Relaxed structures: Fm-3m TaC(100) on Cmcm TiSi2(021)

11 cells of TaC(100) on 4 of TiSi2(021), with [013] along [100]; the film is strained by +1.7% and −3.1% in the plane and +0.4% along its normal. The learned potential PET-MAD placed the film on the substrate, for up to three pairs of terminations. DFT then relaxed up to 6 Å on each side of the interface, with the rest of the substrate held and the rest of the film rigid, and the same atoms of each slab alone.

The interface (66 C, 64 Si, 66 Ta and 32 Ti atoms), relaxed in r2SCAN+rVV10:
228
Lattice="7.0448 0 0 3.5224 15.2666 0 0 0 38.4" pbc="T T F"
Si 3.521 2.652 6.853
Si 7.043 2.652 6.853
Si 5.282 10.285 6.853
Si 8.804 10.285 6.853
Si 3.522 6.154 7.211
Si 7.045 6.154 7.211
Si 5.284 13.787 7.211
Si 8.806 13.787 7.211
Ti 1.76 1.04 7.905
Ti 5.282 1.04 7.905
Ti 3.521 8.674 7.905
Ti 7.044 8.674 7.905
Ti 1.76 4.281 8.13
Ti 5.282 4.281 8.13
Ti 3.521 11.914 8.13
Ti 7.044 11.914 8.13
Si 1.762 6.868 8.73
Si 5.284 6.868 8.73
Si 3.523 14.501 8.73
Si 7.046 14.501 8.73
Si 3.521 2.443 9.16
Si 7.044 2.443 9.16
Si 5.283 10.077 9.16
Si 8.805 10.077 9.16
Si 3.52 4.677 9.957
Si 7.043 4.677 9.957
Si 5.282 12.31 9.957
Si 8.804 12.31 9.957
Si 1.763 0.109 10.358
Si 5.286 0.109 10.358
Si 3.524 7.742 10.358
Si 7.047 7.742 10.358
Ti 1.76 2.666 11.029
Ti 5.283 2.666 11.029
Ti 3.521 10.3 11.029
Ti 7.044 10.3 11.029
Ti 1.761 5.973 11.295
Ti 5.283 5.973 11.295
Ti 3.522 13.607 11.295
Ti 7.045 13.607 11.295
Si 3.522 0.902 11.914
Si 7.045 0.902 11.914
Si 5.284 8.536 11.914
Si 8.806 8.536 11.914
Si 3.522 4.025 12.28
Si 7.045 4.025 12.28
Si 5.284 11.659 12.28
Si 8.806 11.659 12.28
Si 3.522 6.251 13.12
Si 7.045 6.251 13.12
Si 5.284 13.884 13.12
Si 8.806 13.884 13.12
Si 5.271 1.741 13.512
Si 1.748 1.752 13.508
Si 3.535 9.384 13.498
Si 7.055 9.38 13.496
Ti 5.277 4.293 14.113
Ti 3.534 11.991 14.114
Ti 7.037 11.979 14.103
Ti 1.768 4.329 14.189
Ti 1.776 7.602 14.432
Ti 5.3 7.59 14.401
Ti 7.027 15.234 14.422
Ti 10.552 15.25 14.437
Si 5.317 10.216 15.044
Si 8.818 10.246 15.002
Si 3.49 2.516 15.084
Si 7.026 2.554 15.067
Si 5.288 13.347 15.429
Si 8.769 13.304 15.446
Si 3.637 5.647 15.497
Si 6.969 5.632 15.499
Si 1.743 0.284 16.346
Si 5.219 0.283 16.308
Si 3.617 7.797 16.328
Si 7.038 7.814 16.311
Si 5.229 3.472 16.627
Si 3.556 11.063 16.637
Si 7.083 11.082 16.675
Si 1.73 3.366 16.764
Ti 3.513 13.628 17.183
Ti 1.795 5.988 17.255
Ti 8.874 9.28 17.312
Ti 6.994 13.643 17.305
Ti 5.388 9.292 17.473
Ti 6.91 1.672 17.569
Ti 3.492 1.591 17.821
Si 3.511 4.224 18.097
Si 6.961 4.178 18.119
Ti 5.24 6.196 18.198
Si 8.88 11.767 18.244
Si 5.266 11.864 18.152
Si 8.866 14.86 18.623
Si 7.579 7.723 18.683
Si 3.56 8.16 18.73
Si 4.829 15.182 18.678
C 6.629 3.078 19.668
C 3.653 1.742 20.387
C 5.261 5.948 20.402
C 2.686 11.479 20.415
C 0.793 0.339 20.525
Ta 4.447 3.83 20.52
C 2.356 4.504 20.467
C 8.091 7.291 20.537
Ta 8.897 9.482 20.534
C 6.824 10.094 20.52
C 5.603 12.871 20.512
C 8.534 14.295 20.48
Ta 5.756 1.248 20.554
Ta 1.608 2.453 20.571
Ta 7.353 5.2 20.56
Ta 3.137 6.483 20.645
C 3.91 8.694 20.579
Ta 4.802 10.815 20.6
Ta 7.592 12.123 20.618
Ta 3.523 13.478 20.581
Ta 6.475 14.913 20.625
Ta 5.968 8.074 20.652
Ta 0.778 0.39 22.714
C 5.748 1.067 22.743
Ta 3.683 1.779 22.734
C 1.584 2.438 22.708
C 4.453 3.843 22.737
C 7.332 5.225 22.731
Ta 5.243 5.891 22.71
Ta 8.107 7.301 22.747
C 8.902 9.384 22.732
C 3.51 13.56 22.741
Ta 8.5 14.27 22.735
Ta 6.534 3.15 22.807
Ta 2.363 4.493 22.769
C 3.157 6.608 22.77
C 6.024 7.999 22.78
Ta 3.922 8.718 22.76
Ta 6.841 10.089 22.797
C 4.754 10.781 22.773
Ta 2.676 11.47 22.758
C 7.66 12.181 22.76
Ta 5.57 12.845 22.781
C 6.387 14.944 22.766
Ta 1.582 2.453 24.939
C 0.77 0.367 24.986
Ta 5.739 1.058 24.967
C 3.655 1.756 24.98
C 6.532 3.143 24.974
Ta 4.445 3.84 24.965
C 2.366 4.532 24.994
Ta 7.328 5.227 24.959
C 5.248 5.919 24.978
Ta 3.159 6.608 24.963
C 8.13 7.312 24.999
Ta 6.045 8 24.97
C 3.963 8.692 25.003
Ta 8.929 9.398 24.972
C 6.848 10.085 25.012
Ta 4.77 10.779 24.974
C 2.686 11.473 24.994
Ta 7.653 12.169 24.965
C 5.572 12.866 25.005
Ta 3.49 13.551 24.957
C 8.456 14.249 24.99
Ta 6.376 14.947 24.965
Ta 0.768 0.368 27.215
C 5.731 1.062 27.215
Ta 3.65 1.756 27.215
C 1.568 2.45 27.215
Ta 6.532 3.144 27.215
C 4.45 3.838 27.215
Ta 2.369 4.532 27.215
C 7.332 5.226 27.215
Ta 5.251 5.92 27.215
C 3.169 6.614 27.215
Ta 8.133 7.308 27.215
C 6.051 8.002 27.215
Ta 3.97 8.696 27.215
C 8.933 9.39 27.215
Ta 6.852 10.084 27.215
C 4.77 10.777 27.215
Ta 2.689 11.471 27.215
C 7.652 12.165 27.215
Ta 5.571 12.859 27.215
C 3.489 13.553 27.215
Ta 8.453 14.247 27.215
C 6.371 14.941 27.215
Ta 5.73 1.063 29.39
Ta 1.567 2.451 29.39
Ta 4.449 3.839 29.39
Ta 7.331 5.227 29.39
Ta 3.168 6.615 29.39
Ta 6.051 8.003 29.39
Ta 8.933 9.39 29.39
Ta 4.77 10.778 29.39
Ta 7.652 12.166 29.39
Ta 3.489 13.554 29.39
Ta 6.371 14.942 29.39
C 0.767 0.37 29.468
C 3.649 1.758 29.468
C 6.531 3.146 29.468
C 2.368 4.534 29.468
C 5.25 5.921 29.468
C 8.132 7.309 29.468
C 3.969 8.697 29.468
C 6.851 10.085 29.468
C 2.688 11.473 29.468
C 5.57 12.861 29.468
C 8.452 14.249 29.468
Ta 0.77 0.373 31.53
Ta 3.652 1.761 31.53
Ta 6.534 3.149 31.53
Ta 2.371 4.537 31.53
Ta 5.253 5.925 31.53
Ta 8.135 7.313 31.53
Ta 3.972 8.701 31.53
Ta 6.854 10.089 31.53
Ta 2.691 11.476 31.53
Ta 5.573 12.864 31.53
Ta 8.455 14.252 31.53
C 5.733 1.066 31.758
C 1.571 2.454 31.758
C 4.452 3.841 31.758
C 7.334 5.229 31.758
C 3.172 6.617 31.758
C 6.054 8.005 31.758
C 8.935 9.393 31.758
C 4.773 10.781 31.758
C 7.655 12.169 31.758
C 3.492 13.556 31.758
C 6.374 14.944 31.758

The strained slab of Fm-3m TaC(100) alone (66 C and 66 Ta atoms), relaxed in r2SCAN+rVV10:
132
Lattice="7.0448 0 0 3.5224 15.2666 0 0 0 25.6" pbc="T T F"
C 0.78 0.141 7.156
C 3.662 1.529 7.156
C 6.544 2.917 7.156
C 2.381 4.305 7.156
C 5.263 5.693 7.156
C 8.145 7.081 7.156
C 3.982 8.469 7.156
C 6.864 9.856 7.156
C 2.701 11.244 7.156
C 5.583 12.632 7.156
C 8.465 14.02 7.156
Ta 5.743 0.835 7.354
Ta 1.58 2.223 7.354
Ta 4.462 3.611 7.354
Ta 7.344 4.999 7.354
Ta 3.181 6.387 7.354
Ta 6.063 7.775 7.354
Ta 8.945 9.162 7.354
Ta 4.782 10.55 7.354
Ta 7.664 11.938 7.354
Ta 3.502 13.326 7.354
Ta 6.384 14.714 7.354
C 5.743 0.835 9.422
C 1.58 2.223 9.422
C 4.462 3.611 9.422
C 7.343 4.999 9.422
C 3.181 6.387 9.422
C 6.063 7.775 9.421
C 8.945 9.162 9.422
C 4.782 10.55 9.421
C 7.664 11.938 9.422
C 3.501 13.326 9.422
C 6.383 14.714 9.421
Ta 0.779 0.141 9.5
Ta 3.661 1.529 9.5
Ta 6.543 2.917 9.5
Ta 2.38 4.305 9.5
Ta 5.262 5.693 9.5
Ta 8.144 7.08 9.5
Ta 3.982 8.468 9.5
Ta 6.863 9.856 9.5
Ta 2.7 11.244 9.5
Ta 5.582 12.632 9.5
Ta 8.465 14.02 9.5
C 0.777 0.143 11.707
Ta 5.74 0.838 11.652
C 3.66 1.532 11.707
Ta 1.578 2.224 11.652
C 6.543 2.919 11.707
Ta 4.462 3.613 11.652
C 2.38 4.307 11.707
Ta 7.343 5.002 11.652
C 5.261 5.695 11.707
Ta 3.179 6.39 11.653
C 8.143 7.083 11.707
Ta 6.061 7.776 11.652
C 3.981 8.472 11.707
Ta 8.944 9.165 11.652
C 6.862 9.857 11.708
Ta 4.782 10.554 11.652
C 2.7 11.246 11.707
Ta 7.662 11.939 11.652
C 5.582 12.636 11.707
Ta 3.5 13.328 11.652
C 8.463 14.021 11.707
Ta 6.381 14.718 11.652
Ta 0.78 0.141 13.913
C 5.743 0.835 13.913
Ta 3.662 1.529 13.913
C 1.58 2.223 13.913
Ta 6.544 2.917 13.913
C 4.462 3.611 13.913
Ta 2.381 4.305 13.913
C 7.344 4.999 13.913
Ta 5.263 5.693 13.913
C 3.181 6.387 13.913
Ta 8.145 7.081 13.913
C 6.063 7.775 13.913
Ta 3.982 8.469 13.913
C 8.945 9.163 13.913
Ta 6.864 9.857 13.913
C 4.782 10.551 13.913
Ta 2.701 11.244 13.913
C 7.664 11.938 13.913
Ta 5.583 12.632 13.913
C 3.502 13.326 13.913
Ta 8.465 14.02 13.913
C 6.384 14.714 13.913
Ta 5.742 0.836 16.088
Ta 1.58 2.224 16.088
Ta 4.462 3.612 16.088
Ta 7.344 5 16.088
Ta 3.181 6.388 16.088
Ta 6.063 7.776 16.088
Ta 8.945 9.164 16.088
Ta 4.782 10.551 16.088
Ta 7.664 11.939 16.088
Ta 3.501 13.327 16.088
Ta 6.383 14.715 16.088
C 0.779 0.143 16.165
C 3.661 1.531 16.165
C 6.543 2.919 16.165
C 2.38 4.307 16.165
C 5.262 5.695 16.165
C 8.144 7.082 16.165
C 3.981 8.47 16.165
C 6.863 9.858 16.165
C 2.7 11.246 16.165
C 5.582 12.634 16.165
C 8.464 14.022 16.165
Ta 0.782 0.147 18.228
Ta 3.664 1.534 18.228
Ta 6.546 2.922 18.228
Ta 2.383 4.31 18.228
Ta 5.265 5.698 18.228
Ta 8.147 7.086 18.228
Ta 3.984 8.474 18.228
Ta 6.866 9.862 18.228
Ta 2.704 11.25 18.228
Ta 5.586 12.637 18.228
Ta 8.467 14.025 18.228
C 5.745 0.839 18.456
C 1.583 2.227 18.456
C 4.465 3.614 18.456
C 7.347 5.002 18.456
C 3.184 6.39 18.456
C 6.066 7.778 18.456
C 8.948 9.166 18.456
C 4.785 10.554 18.456
C 7.667 11.942 18.456
C 3.504 13.33 18.456
C 6.386 14.717 18.456
